Relaxed surfaces of Mn7SbAsO12 (Imma)

Miller indices refer to the conventional cell with roughly a = 6.1 Å, b = 18.8 Å, c = 8.7 Å. A slab's termination, or an adsorbate's site, needn't be the most stable one. Unless it was free, the lattice is the bulk crystal's, which may come from another functional.

A (001) slab (4 As, 28 Mn, 48 O and 4 Sb atoms, net moment 16 μB), relaxed in r2SCAN with the first 49 atoms held:
84
Lattice="6.1307 0 0 0 18.8488 0 0 0 23.021" pbc="T T F"
Sb 0 9.647 5.874
O 1.596 14.169 6.042
O 4.534 14.169 6.042
O 1.324 11.05 6.062
O 4.807 11.05 6.062
Mn 0 12.757 6.199
Mn 0 16.076 6.271
O 1.484 17.308 6.453
O 4.647 17.308 6.453
As 3.065 14.163 6.903
Mn 3.065 10.878 7.047
Mn 3.065 17.399 7.138
O 0 9.143 7.821
O 0 3.191 7.919
O 3.065 12.775 7.926
O 0 6.189 7.961
O 3.065 15.518 7.957
Mn 1.468 4.651 8.148
Mn 4.663 4.651 8.148
O 3.065 0.23 8.244
Mn 1.437 1.706 8.151
Mn 4.693 1.706 8.151
Mn 1.491 7.581 8.209
Mn 4.64 7.581 8.209
O 3.065 9.156 8.249
O 0 0.424 8.282
O 3.065 3.126 8.297
O 3.065 6.119 8.3
O 0 12.716 8.3
O 0 15.546 8.312
Mn 0 10.801 9.121
Mn 0 17.463 9.123
As 0 14.14 9.206
Mn 3.065 12.575 10.035
Mn 3.065 15.711 10.049
O 1.698 10.891 10.216
O 4.432 10.891 10.216
O 1.415 14.142 10.164
O 4.715 14.142 10.164
O 1.7 17.389 10.212
O 4.43 17.389 10.212
Sb 3.065 0.003 10.262
O 1.698 1.466 10.305
O 4.432 1.466 10.305
O 1.7 7.965 10.309
O 4.43 7.965 10.309
Sb 3.065 9.428 10.259
O 1.415 4.718 10.357
O 4.715 4.718 10.357
Mn 3.064 3.169 10.488
Mn 3.073 6.312 10.493
As 6.129 4.685 11.286
Mn 6.13 1.311 11.383
Mn 0.066 8.149 11.997
O 6.102 3.25 12.195
O 6.12 6.055 12.216
O 3.046 12.6 12.228
O 3.042 15.566 12.229
O 3.182 9.721 12.285
O 6.02 10.029 12.331
Mn 4.669 11.264 12.326
Mn 1.494 17.023 12.318
Mn 4.636 17.027 12.313
O 3.066 18.582 12.276
Mn 1.499 11.163 12.396
Mn 1.413 14.086 12.353
Mn 4.614 14.165 12.386
O 2.987 3.322 12.627
O 3.096 6.038 12.596
O 5.994 12.681 12.611
O 6.13 15.643 12.563
O 0.002 18.56 12.729
Mn 3.185 7.925 13.23
Mn 3.026 1.428 13.494
O 1.422 7.976 13.547
As 3.026 4.696 13.652
O 4.846 7.801 13.867
Mn 0.163 6.551 14.233
Mn 6.061 3.303 14.293
O 1.287 1.636 14.491
O 4.766 1.584 14.482
O 1.521 4.805 14.486
O 4.437 4.638 14.578
Sb 6.116 0.212 14.676

A (001) slab (4 As, 28 Mn, 48 O and 4 Sb atoms, net moment 16 μB), relaxed in HSE06+D4 with the first 49 atoms held:
84
Lattice="6.1307 0 0 0 18.8488 0 0 0 23.021" pbc="T T F"
Sb 0 9.647 5.874
O 1.596 14.169 6.042
O 4.534 14.169 6.042
O 1.324 11.05 6.062
O 4.807 11.05 6.062
Mn 0 12.757 6.199
Mn 0 16.076 6.271
O 1.484 17.308 6.453
O 4.647 17.308 6.453
As 3.065 14.163 6.903
Mn 3.065 10.878 7.047
Mn 3.065 17.399 7.138
O 0 9.143 7.821
O 0 3.191 7.919
O 3.065 12.775 7.926
O 0 6.189 7.961
O 3.065 15.518 7.957
Mn 1.468 4.651 8.148
Mn 4.663 4.651 8.148
O 3.065 0.23 8.244
Mn 1.437 1.706 8.151
Mn 4.693 1.706 8.151
Mn 1.491 7.581 8.209
Mn 4.64 7.581 8.209
O 3.065 9.156 8.249
O 0 0.424 8.282
O 3.065 3.126 8.297
O 3.065 6.119 8.3
O 0 12.716 8.3
O 0 15.546 8.312
Mn 0 10.801 9.121
Mn 0 17.463 9.123
As 0 14.14 9.206
Mn 3.065 12.575 10.035
Mn 3.065 15.711 10.049
O 1.698 10.891 10.216
O 4.432 10.891 10.216
O 1.415 14.142 10.164
O 4.715 14.142 10.164
O 1.7 17.389 10.212
O 4.43 17.389 10.212
Sb 3.065 0.003 10.262
O 1.698 1.466 10.305
O 4.432 1.466 10.305
O 1.7 7.965 10.309
O 4.43 7.965 10.309
Sb 3.065 9.428 10.259
O 1.415 4.718 10.357
O 4.715 4.718 10.357
Mn 3.065 3.166 10.49
Mn 3.069 6.307 10.502
As 6.129 4.682 11.273
Mn -0.001 1.313 11.37
Mn 0.037 8.148 11.904
O 6.102 3.247 12.162
O 6.126 6.025 12.218
O 3.089 12.576 12.24
O 3.024 15.564 12.234
O 3.214 9.741 12.26
O 5.987 10.081 12.349
Mn 4.668 11.259 12.307
Mn 1.395 14.087 12.341
Mn 1.481 17.028 12.303
Mn 4.631 17.038 12.302
O 3.065 18.595 12.254
Mn 1.51 11.132 12.407
Mn 4.6 14.169 12.389
O 2.983 3.352 12.612
O 3.098 6.058 12.605
O 5.976 12.662 12.595
O 6.113 15.639 12.575
O 6.13 18.555 12.724
Mn 3.196 7.939 13.243
Mn 3.024 1.456 13.46
O 1.45 8.031 13.545
As 3.025 4.712 13.637
O 4.85 7.827 13.857
Mn 0.207 6.616 14.214
Mn 6.059 3.327 14.256
O 1.286 1.63 14.466
O 4.763 1.578 14.454
O 1.54 4.81 14.473
O 4.413 4.628 14.57
Sb 6.113 0.231 14.651

A (001) slab (4 As, 28 Mn, 48 O and 4 Sb atoms, net moment 16 μB), relaxed in r2SCAN+U with the first 24 atoms held:
84
Lattice="6.1435 0 0 0 18.9703 0 0 0 23.0762" pbc="T T F"
Mn 0 10.877 9.135
Mn 0 17.571 9.135
As 0 14.23 9.227
Mn 3.072 12.647 10.062
Mn 3.072 15.817 10.071
O 1.706 10.949 10.245
O 4.438 10.949 10.245
O 1.413 14.232 10.184
O 4.73 14.232 10.184
O 1.706 17.512 10.242
O 4.437 17.512 10.242
Sb 3.072 0.002 10.288
O 1.706 1.463 10.331
O 4.438 1.463 10.331
O 1.706 8.027 10.334
O 4.437 8.027 10.334
Sb 3.072 9.487 10.287
O 1.413 4.747 10.392
O 4.73 4.747 10.392
Mn 3.072 3.162 10.513
Mn 3.072 6.332 10.504
As 0 4.745 11.349
Mn 0 1.392 11.441
Mn 0 8.086 11.44
Sb 6.121 9.75 5.866
O 4.433 14.241 5.997
O 4.781 11.125 6.069
O 1.288 11.153 6.06
O 1.528 14.308 6.082
O 1.814 17.444 6.138
Mn 6.07 12.885 6.212
Mn 0.249 16.351 6.347
As 3.016 14.267 6.909
Mn 3.033 10.978 7.066
O 5.036 17.569 7.146
Mn 3.242 17.5 7.161
O 6.14 9.208 7.803
O 0.143 3.176 7.937
O 3.015 12.888 7.942
O 0.005 6.226 7.961
O 3.078 15.632 7.953
Mn 4.734 1.644 8.142
Mn 1.515 1.767 8.211
Mn 1.521 4.727 8.152
Mn 4.724 4.656 8.194
Mn 1.495 7.66 8.22
Mn 4.652 7.65 8.22
O 3.015 0.275 8.282
O 0.23 0.508 8.321
O 3.074 3.158 8.306
O 3.095 6.173 8.316
O 3.067 9.239 8.275
O 6.111 12.8 8.329
O 0.078 15.614 8.337
O 0.032 3.315 12.246
O 6.065 6.129 12.238
O 3.129 9.76 12.293
O 5.914 9.992 12.256
O 3.069 12.642 12.269
O 3.048 15.658 12.259
O 3.076 18.723 12.301
Mn 1.41 11.13 12.433
Mn 4.629 11.252 12.365
Mn 1.42 14.142 12.382
Mn 4.622 14.212 12.423
Mn 1.491 17.135 12.356
Mn 4.648 17.145 12.356
O 3.129 3.403 12.635
O 3.065 6.147 12.623
O 6 12.663 12.64
O 6.137 15.711 12.614
O 0.004 18.694 12.773
Mn 2.9 8.015 13.414
O 1.106 8.084 13.431
Mn 3.111 1.492 13.51
As 3.128 4.782 13.666
Mn 5.894 6.863 14.229
Mn 0.074 3.398 14.363
O 4.329 7.959 14.436
O 1.363 1.639 14.507
O 4.856 1.667 14.515
O 4.617 4.823 14.493
O 1.711 4.754 14.579
Sb 0.023 0.263 14.711

A (001) slab with OH added as an adsorbate (4 As, 1 H, 28 Mn, 49 O and 4 Sb atoms, net moment 15 μB), relaxed in r2SCAN+U with the first 30 atoms held:
86
Lattice="6.1435 0 0 0 18.9703 0 0 0 23.0762" pbc="T T F"
Sb 6.121 9.75 5.865
O 4.433 14.241 5.997
O 4.781 11.125 6.068
O 1.288 11.153 6.06
O 1.528 14.308 6.081
O 1.814 17.444 6.138
Mn 6.07 12.885 6.212
Mn 0.249 16.351 6.347
As 3.016 14.267 6.909
Mn 3.033 10.978 7.065
O 5.036 17.569 7.146
Mn 3.242 17.5 7.161
O 6.14 9.208 7.803
O 0.143 3.176 7.936
O 3.015 12.888 7.941
O 0.005 6.226 7.961
O 3.078 15.632 7.952
Mn 4.734 1.644 8.142
Mn 1.515 1.767 8.211
Mn 1.521 4.727 8.152
Mn 4.724 4.656 8.194
Mn 1.495 7.66 8.22
Mn 4.652 7.65 8.22
O 3.015 0.275 8.282
O 0.23 0.508 8.321
O 3.074 3.158 8.306
O 3.095 6.173 8.316
O 3.067 9.239 8.275
O 6.111 12.8 8.329
O 0.078 15.614 8.336
Mn 6.062 17.649 8.882
Mn 0.024 10.811 9.149
As 6.13 14.216 9.259
Mn 3.052 12.676 10.011
Mn 3.009 15.796 10.033
O 4.403 11.016 10.116
O 1.761 10.961 10.18
O 1.397 14.182 10.245
O 4.696 14.25 10.202
O 1.629 17.523 10.181
O 4.388 17.501 10.201
O 1.455 4.646 10.339
O 4.751 4.632 10.333
Sb 3.115 9.495 10.265
Sb 3.025 18.95 10.3
O 4.415 1.409 10.416
O 1.73 8.066 10.388
O 4.49 8.059 10.368
O 1.739 1.481 10.485
Mn 3.113 3.151 10.512
Mn 3.091 6.368 10.499
As 0.032 4.694 11.284
Mn 6.125 1.32 11.53
Mn 0.068 8.22 11.981
O 0.024 6.097 12.15
O 2.993 15.656 12.231
O 6.135 3.331 12.321
O 3.226 9.823 12.279
O 6.027 10.13 12.254
Mn 4.678 11.354 12.307
O 3.084 12.678 12.262
Mn 1.431 17.117 12.306
Mn 4.604 17.122 12.319
O 3.019 18.638 12.301
Mn 1.517 11.234 12.39
Mn 1.404 14.18 12.422
Mn 4.596 14.249 12.431
O 3.036 3.406 12.6
O 3.147 6.129 12.568
O 6.019 12.743 12.643
O 6.097 15.715 12.627
O 6.103 18.618 12.826
Mn 3.216 8.019 13.259
Mn 2.993 1.46 13.356
As 3.083 4.775 13.604
O 1.451 8.06 13.579
O 4.908 7.892 13.827
Mn 0.2 6.587 14.224
O 4.75 1.645 14.294
O 1.232 1.711 14.309
Mn 6.089 3.344 14.364
O 1.606 4.879 14.446
O 4.533 4.729 14.494
Sb 6.082 0.314 14.716
O 6.087 3.278 16.174
H 5.208 3.562 16.458

A (001) slab with OH added as an adsorbate (4 As, 1 H, 28 Mn, 49 O and 4 Sb atoms, net moment 15 μB), relaxed in r2SCAN+U with the first 30 atoms held:
86
Lattice="6.1435 0 0 0 18.9703 0 0 0 23.0762" pbc="T T F"
Sb 6.121 9.75 5.865
O 4.433 14.241 5.997
O 4.781 11.125 6.068
O 1.288 11.153 6.06
O 1.528 14.308 6.081
O 1.814 17.444 6.138
Mn 6.07 12.885 6.212
Mn 0.249 16.351 6.347
As 3.016 14.267 6.909
Mn 3.033 10.978 7.065
O 5.036 17.569 7.146
Mn 3.242 17.5 7.161
O 6.14 9.208 7.803
O 0.143 3.176 7.936
O 3.015 12.888 7.941
O 0.005 6.226 7.961
O 3.078 15.632 7.952
Mn 4.734 1.644 8.142
Mn 1.515 1.767 8.211
Mn 1.521 4.727 8.152
Mn 4.724 4.656 8.194
Mn 1.495 7.66 8.22
Mn 4.652 7.65 8.22
O 3.015 0.275 8.282
O 0.23 0.508 8.321
O 3.074 3.158 8.306
O 3.095 6.173 8.316
O 3.067 9.239 8.275
O 6.111 12.8 8.329
O 0.078 15.614 8.336
Mn 6.059 17.649 8.883
Mn 0.033 10.811 9.15
As 6.132 14.216 9.259
Mn 3.061 12.676 10.01
Mn 3.006 15.796 10.033
O 4.411 11.014 10.116
O 1.77 10.963 10.181
O 1.399 14.182 10.246
O 4.698 14.25 10.203
O 1.626 17.523 10.181
O 4.385 17.503 10.204
O 1.455 4.633 10.339
O 4.752 4.64 10.334
Sb 3.122 9.496 10.264
Sb 3.02 18.951 10.299
O 4.411 1.409 10.411
O 1.734 8.07 10.389
O 4.492 8.058 10.367
O 1.737 1.483 10.488
Mn 3.114 3.152 10.515
Mn 3.091 6.371 10.498
As 0.033 4.692 11.285
Mn 6.118 1.319 11.522
Mn 0.084 8.224 11.986
O 0.058 6.098 12.147
O 2.993 15.656 12.232
O 6.117 3.33 12.321
O 3.243 9.825 12.279
O 6.04 10.138 12.258
Mn 4.686 11.354 12.309
O 3.093 12.675 12.264
Mn 1.426 17.119 12.308
Mn 4.597 17.124 12.321
O 3.011 18.641 12.301
Mn 1.531 11.236 12.394
Mn 1.401 14.183 12.423
Mn 4.595 14.251 12.432
O 3.041 3.405 12.607
O 3.183 6.128 12.565
O 6.016 12.747 12.646
O 6.089 15.719 12.63
O 6.09 18.624 12.822
Mn 3.246 8.021 13.256
Mn 2.941 1.461 13.362
As 3.1 4.779 13.604
O 1.482 8.064 13.576
O 4.941 7.892 13.824
Mn 0.235 6.588 14.225
O 4.674 1.606 14.327
O 1.163 1.739 14.282
Mn 6.051 3.342 14.362
O 4.56 4.729 14.487
O 1.642 4.897 14.465
Sb 6.043 0.316 14.713
O 6.071 3.252 16.172
H 5.214 3.573 16.48

A (001) slab with OH added as an adsorbate (4 As, 1 H, 28 Mn, 49 O and 4 Sb atoms, net moment 17 μB), relaxed in r2SCAN+U with the first 30 atoms held:
86
Lattice="6.1435 0 0 0 18.9703 0 0 0 23.0762" pbc="T T F"
Sb 6.121 9.75 5.865
O 4.433 14.241 5.997
O 4.781 11.125 6.068
O 1.288 11.153 6.06
O 1.528 14.308 6.081
O 1.814 17.444 6.138
Mn 6.07 12.885 6.212
Mn 0.249 16.351 6.347
As 3.016 14.267 6.909
Mn 3.033 10.978 7.065
O 5.036 17.569 7.146
Mn 3.242 17.5 7.161
O 6.14 9.208 7.803
O 0.143 3.176 7.936
O 3.015 12.888 7.941
O 0.005 6.226 7.961
O 3.078 15.632 7.952
Mn 4.734 1.644 8.142
Mn 1.515 1.767 8.211
Mn 1.521 4.727 8.152
Mn 4.724 4.656 8.194
Mn 1.495 7.66 8.22
Mn 4.652 7.65 8.22
O 3.015 0.275 8.282
O 0.23 0.508 8.321
O 3.074 3.158 8.306
O 3.095 6.173 8.316
O 3.067 9.239 8.275
O 6.111 12.8 8.329
O 0.078 15.614 8.336
Mn 6.055 17.65 8.886
Mn 0.035 10.82 9.126
As 6.129 14.216 9.259
Mn 3.063 12.669 10.012
Mn 3 15.796 10.032
O 4.425 11.016 10.119
O 1.758 10.95 10.184
O 1.396 14.175 10.246
O 4.694 14.25 10.198
O 1.621 17.52 10.182
O 4.38 17.499 10.208
O 1.441 4.643 10.346
O 4.746 4.613 10.318
Sb 3.14 9.497 10.275
Sb 3.015 18.95 10.303
O 4.403 1.407 10.416
O 1.749 8.068 10.386
O 4.52 8.071 10.353
O 1.73 1.481 10.492
Mn 3.1 3.156 10.533
Mn 3.129 6.373 10.49
As 0.015 4.688 11.283
Mn 6.109 1.307 11.523
Mn 0.183 8.189 11.875
O 6.125 6.098 12.146
O 2.986 15.645 12.232
O 6.111 3.321 12.31
O 3.218 9.848 12.275
Mn 4.656 11.315 12.331
O 3.1 12.66 12.261
Mn 1.419 17.11 12.309
Mn 4.589 17.113 12.322
O 2.998 18.637 12.303
O 5.994 10.075 12.357
Mn 1.485 11.225 12.37
Mn 1.395 14.169 12.418
Mn 4.589 14.235 12.422
O 3.23 6.141 12.497
O 3.026 3.414 12.633
O 5.999 12.706 12.613
O 6.086 15.697 12.628
O 6.079 18.608 12.824
Mn 2.91 1.467 13.361
As 3.114 4.842 13.56
Mn 3.244 8.069 13.56
O 1.284 7.887 13.682
Mn 0.162 6.579 14.248
O 4.642 1.58 14.324
O 1.124 1.744 14.273
Mn 6.018 3.327 14.342
O 4.609 4.755 14.429
O 1.642 5.003 14.415
O 4.904 7.619 14.421
Sb 6.019 0.306 14.715
O 6.062 3.264 16.153
H 5.241 3.651 16.483

A (001) slab with O added as an adsorbate (4 As, 28 Mn, 49 O and 4 Sb atoms, net moment 16 μB), relaxed in r2SCAN+U with the first 30 atoms held:
85
Lattice="6.1435 0 0 0 18.9703 0 0 0 23.0762" pbc="T T F"
Sb 6.121 9.75 5.865
O 4.433 14.241 5.997
O 4.781 11.125 6.068
O 1.288 11.153 6.06
O 1.528 14.308 6.081
O 1.814 17.444 6.138
Mn 6.07 12.885 6.212
Mn 0.249 16.351 6.347
As 3.016 14.267 6.909
Mn 3.033 10.978 7.065
O 5.036 17.569 7.146
Mn 3.242 17.5 7.161
O 6.14 9.208 7.803
O 0.143 3.176 7.936
O 3.015 12.888 7.941
O 0.005 6.226 7.961
O 3.078 15.632 7.952
Mn 4.734 1.644 8.142
Mn 1.515 1.767 8.211
Mn 1.521 4.727 8.152
Mn 4.724 4.656 8.194
Mn 1.495 7.66 8.22
Mn 4.652 7.65 8.22
O 3.015 0.275 8.282
O 0.23 0.508 8.321
O 3.074 3.158 8.306
O 3.095 6.173 8.316
O 3.067 9.239 8.275
O 6.111 12.8 8.329
O 0.078 15.614 8.336
Mn 6.065 17.648 8.885
Mn 0 10.821 9.125
As 6.126 14.218 9.259
Mn 3.033 12.675 10.012
Mn 3.009 15.803 10.032
O 4.388 11.015 10.118
O 1.729 10.944 10.169
O 1.391 14.183 10.247
O 4.691 14.249 10.198
O 1.639 17.531 10.196
O 4.396 17.505 10.208
O 1.461 4.713 10.342
O 4.731 4.66 10.317
Sb 3.109 9.492 10.268
Sb 3.036 18.96 10.303
O 4.416 1.418 10.389
O 1.735 8.05 10.393
O 4.498 8.065 10.382
O 1.756 1.49 10.451
Mn 3.106 3.159 10.55
Mn 3.117 6.351 10.552
As 0.02 4.689 11.265
Mn 6.14 1.286 11.441
Mn 0.125 8.162 11.864
O 0.022 3.266 12.184
O 6.093 6.054 12.208
O 3.051 12.686 12.25
O 3.006 15.664 12.232
O 3.145 9.847 12.27
O 5.935 10.049 12.302
Mn 1.422 11.229 12.345
Mn 4.623 11.334 12.312
Mn 1.448 17.123 12.311
Mn 4.615 17.13 12.319
O 3.046 18.668 12.313
Mn 1.403 14.178 12.424
Mn 4.591 14.245 12.419
O 3.146 6.109 12.62
O 5.992 12.716 12.619
O 6.1 15.714 12.632
O 3.093 3.351 12.666
O 6.121 18.648 12.798
Mn 3.077 1.429 13.507
Mn 2.967 8.166 13.484
As 3.142 4.755 13.646
O 1.108 7.989 13.625
Mn 0.027 3.285 14.296
Mn 0.182 6.41 14.377
O 1.327 1.592 14.515
O 4.819 1.588 14.523
O 4.593 4.706 14.533
O 1.666 4.774 14.529
O 4.485 7.626 14.561
Sb 0 0.198 14.733
O 5.138 7.659 15.73

A (001) slab with O added as an adsorbate (4 As, 28 Mn, 49 O and 4 Sb atoms, net moment 14 μB), relaxed in r2SCAN+U with the first 30 atoms held:
85
Lattice="6.1435 0 0 0 18.9703 0 0 0 23.0762" pbc="T T F"
Sb 6.121 9.75 5.865
O 4.433 14.241 5.997
O 4.781 11.125 6.068
O 1.288 11.153 6.06
O 1.528 14.308 6.081
O 1.814 17.444 6.138
Mn 6.07 12.885 6.212
Mn 0.249 16.351 6.347
As 3.016 14.267 6.909
Mn 3.033 10.978 7.065
O 5.036 17.569 7.146
Mn 3.242 17.5 7.161
O 6.14 9.208 7.803
O 0.143 3.176 7.936
O 3.015 12.888 7.941
O 0.005 6.226 7.961
O 3.078 15.632 7.952
Mn 4.734 1.644 8.142
Mn 1.515 1.767 8.211
Mn 1.521 4.727 8.152
Mn 4.724 4.656 8.194
Mn 1.495 7.66 8.22
Mn 4.652 7.65 8.22
O 3.015 0.275 8.282
O 0.23 0.508 8.321
O 3.074 3.158 8.306
O 3.095 6.173 8.316
O 3.067 9.239 8.275
O 6.111 12.8 8.329
O 0.078 15.614 8.336
Mn 6.062 17.661 8.899
Mn 0.063 10.831 9.123
As 0.01 14.219 9.259
Mn 3.131 12.714 9.992
Mn 3.023 15.834 10.049
O 4.448 10.992 10.116
Sb 3.112 9.518 10.249
O 1.805 11.014 10.166
O 1.423 14.152 10.242
O 4.724 14.231 10.21
O 1.636 17.506 10.168
O 4.393 17.492 10.192
O 1.52 4.726 10.293
O 4.783 4.743 10.323
Sb 3.02 18.948 10.308
O 4.425 1.405 10.419
O 4.426 8.053 10.367
Mn 3.133 3.124 10.52
Mn 3.099 6.34 10.502
O 1.651 8.157 10.475
O 1.732 1.475 10.566
As 0.09 4.774 11.231
Mn 6.057 1.268 11.771
Mn 0.15 8.234 12.007
O 0.182 6.216 12.069
O 0.031 10.09 12.16
O 2.979 15.601 12.238
O 0.086 3.476 12.279
O 3.264 9.863 12.284
Mn 1.578 11.322 12.344
Mn 4.744 11.287 12.276
O 3.252 12.583 12.275
O 3.052 18.584 12.279
Mn 1.386 14.238 12.404
Mn 4.6 14.244 12.435
Mn 1.453 17.132 12.372
Mn 4.674 17.175 12.359
O 3.107 3.532 12.587
O 3.256 6.204 12.59
O 6.102 12.641 12.602
O 6.073 15.642 12.62
O 0.037 18.477 12.928
Mn 2.927 1.48 13.195
Mn 3.289 8.053 13.183
O 5.09 8.022 13.492
As 3.202 4.841 13.641
O 4.821 1.602 13.662
O 1.564 8.047 13.653
O 1.209 1.743 14.081
Mn 0.298 6.503 14.174
Mn 6.063 3.263 14.332
O 4.715 4.869 14.451
O 1.773 4.968 14.541
Sb 5.962 0.589 14.909
O 5.775 2.441 15.884

A (001) slab with O2H added as an adsorbate (4 As, 1 H, 28 Mn, 50 O and 4 Sb atoms, net moment 15 μB), relaxed in r2SCAN+U with the first 30 atoms held:
87
Lattice="6.1435 0 0 0 18.9703 0 0 0 23.0762" pbc="T T F"
Sb 6.121 9.75 5.865
O 4.433 14.241 5.997
O 4.781 11.125 6.068
O 1.288 11.153 6.06
O 1.528 14.308 6.081
O 1.814 17.444 6.138
Mn 6.07 12.885 6.212
Mn 0.249 16.351 6.347
As 3.016 14.267 6.909
Mn 3.033 10.978 7.065
O 5.036 17.569 7.146
Mn 3.242 17.5 7.161
O 6.14 9.208 7.803
O 0.143 3.176 7.936
O 3.015 12.888 7.941
O 0.005 6.226 7.961
O 3.078 15.632 7.952
Mn 4.734 1.644 8.142
Mn 1.515 1.767 8.211
Mn 1.521 4.727 8.152
Mn 4.724 4.656 8.194
Mn 1.495 7.66 8.22
Mn 4.652 7.65 8.22
O 3.015 0.275 8.282
O 0.23 0.508 8.321
O 3.074 3.158 8.306
O 3.095 6.173 8.316
O 3.067 9.239 8.275
O 6.111 12.8 8.329
O 0.078 15.614 8.336
Mn 6.06 17.649 8.885
Mn 0.019 10.81 9.148
As 6.13 14.216 9.259
Mn 3.054 12.677 10.01
Mn 3.005 15.799 10.032
O 4.4 11.011 10.125
O 1.757 10.964 10.176
O 1.396 14.182 10.247
O 4.696 14.25 10.202
O 1.63 17.528 10.187
O 4.386 17.502 10.206
O 1.469 4.641 10.334
O 4.755 4.634 10.332
Sb 3.107 9.494 10.266
Sb 3.026 18.956 10.302
O 4.416 1.412 10.409
O 1.723 8.067 10.391
O 4.484 8.059 10.372
O 1.746 1.489 10.473
Mn 3.119 3.152 10.534
Mn 3.086 6.366 10.491
As 0.042 4.674 11.277
Mn 6.134 1.313 11.499
Mn 0.045 8.21 11.998
O 0.052 6.078 12.15
O 2.993 15.657 12.232
O 0.01 3.305 12.295
O 3.203 9.821 12.283
O 6.024 10.124 12.258
Mn 4.67 11.346 12.311
O 3.083 12.674 12.264
Mn 1.428 17.123 12.306
Mn 4.596 17.123 12.319
O 3.018 18.655 12.309
Mn 1.507 11.242 12.382
Mn 1.399 14.184 12.424
Mn 4.593 14.249 12.429
O 3.075 3.398 12.648
O 3.14 6.124 12.557
O 6.01 12.738 12.64
O 6.091 15.718 12.63
O 6.084 18.631 12.804
Mn 3.176 8.013 13.249
Mn 3.013 1.45 13.43
As 3.146 4.792 13.618
O 1.414 8.025 13.596
O 4.879 7.906 13.784
Mn 0.131 6.548 14.23
O 1.229 1.667 14.349
O 4.742 1.608 14.433
Mn 6.114 3.317 14.387
O 4.619 4.795 14.468
O 1.72 4.892 14.543
Sb 6.085 0.257 14.715
O 0.035 3.555 16.278
H 1.815 4.058 16.379
O 1.306 3.329 16.788

A (001) slab with O2H added as an adsorbate (4 As, 1 H, 28 Mn, 50 O and 4 Sb atoms, net moment 17 μB), relaxed in r2SCAN+U with the first 30 atoms held:
87
Lattice="6.1435 0 0 0 18.9703 0 0 0 23.0762" pbc="T T F"
Sb 6.121 9.75 5.865
O 4.433 14.241 5.997
O 4.781 11.125 6.068
O 1.288 11.153 6.06
O 1.528 14.308 6.081
O 1.814 17.444 6.138
Mn 6.07 12.885 6.212
Mn 0.249 16.351 6.347
As 3.016 14.267 6.909
Mn 3.033 10.978 7.065
O 5.036 17.569 7.146
Mn 3.242 17.5 7.161
O 6.14 9.208 7.803
O 0.143 3.176 7.936
O 3.015 12.888 7.941
O 0.005 6.226 7.961
O 3.078 15.632 7.952
Mn 4.734 1.644 8.142
Mn 1.515 1.767 8.211
Mn 1.521 4.727 8.152
Mn 4.724 4.656 8.194
Mn 1.495 7.66 8.22
Mn 4.652 7.65 8.22
O 3.015 0.275 8.282
O 0.23 0.508 8.321
O 3.074 3.158 8.306
O 3.095 6.173 8.316
O 3.067 9.239 8.275
O 6.111 12.8 8.329
O 0.078 15.614 8.336
Mn 6.061 17.65 8.887
Mn 6.139 10.824 9.124
As 6.121 14.217 9.26
Mn 3.037 12.673 10.011
Mn 3 15.801 10.033
O 4.387 11.015 10.124
O 1.727 10.951 10.164
O 4.684 14.249 10.196
O 1.632 17.53 10.194
O 4.389 17.498 10.207
O 4.768 4.61 10.319
O 1.471 4.678 10.342
Sb 3.105 9.498 10.279
O 1.385 14.178 10.251
Sb 3.033 18.956 10.306
O 4.426 1.408 10.408
O 1.721 8.061 10.381
O 4.492 8.066 10.357
O 1.752 1.488 10.468
Mn 3.117 3.152 10.527
Mn 3.107 6.364 10.509
As 0.041 4.671 11.278
Mn 0.001 1.305 11.503
Mn 0.09 8.195 11.778
O 6.118 6.077 12.158
O 2.988 15.654 12.233
O 0.075 3.302 12.287
O 3.135 9.836 12.278
O 5.937 10.081 12.298
Mn 1.426 11.238 12.343
Mn 4.6 11.315 12.339
O 3.053 12.668 12.26
Mn 1.434 17.122 12.314
Mn 4.604 17.122 12.325
O 3.037 18.658 12.31
Mn 1.381 14.173 12.424
Mn 4.573 14.243 12.423
O 3.103 6.16 12.539
O 3.182 3.403 12.621
O 5.954 12.705 12.62
O 6.09 15.704 12.628
O 6.101 18.626 12.816
Mn 3.095 1.469 13.426
As 3.172 4.821 13.569
Mn 2.862 8.079 13.649
O 0.901 7.906 13.717
Mn 5.792 6.667 14.17
O 1.314 1.655 14.342
O 4.834 1.675 14.408
Mn 0.095 3.355 14.366
O 4.706 4.893 14.365
O 1.79 4.787 14.537
O 4.467 7.7 14.641
Sb 6.138 0.288 14.721
O 0.085 3.535 16.251
H 1.839 4.101 16.396
O 1.341 3.359 16.8
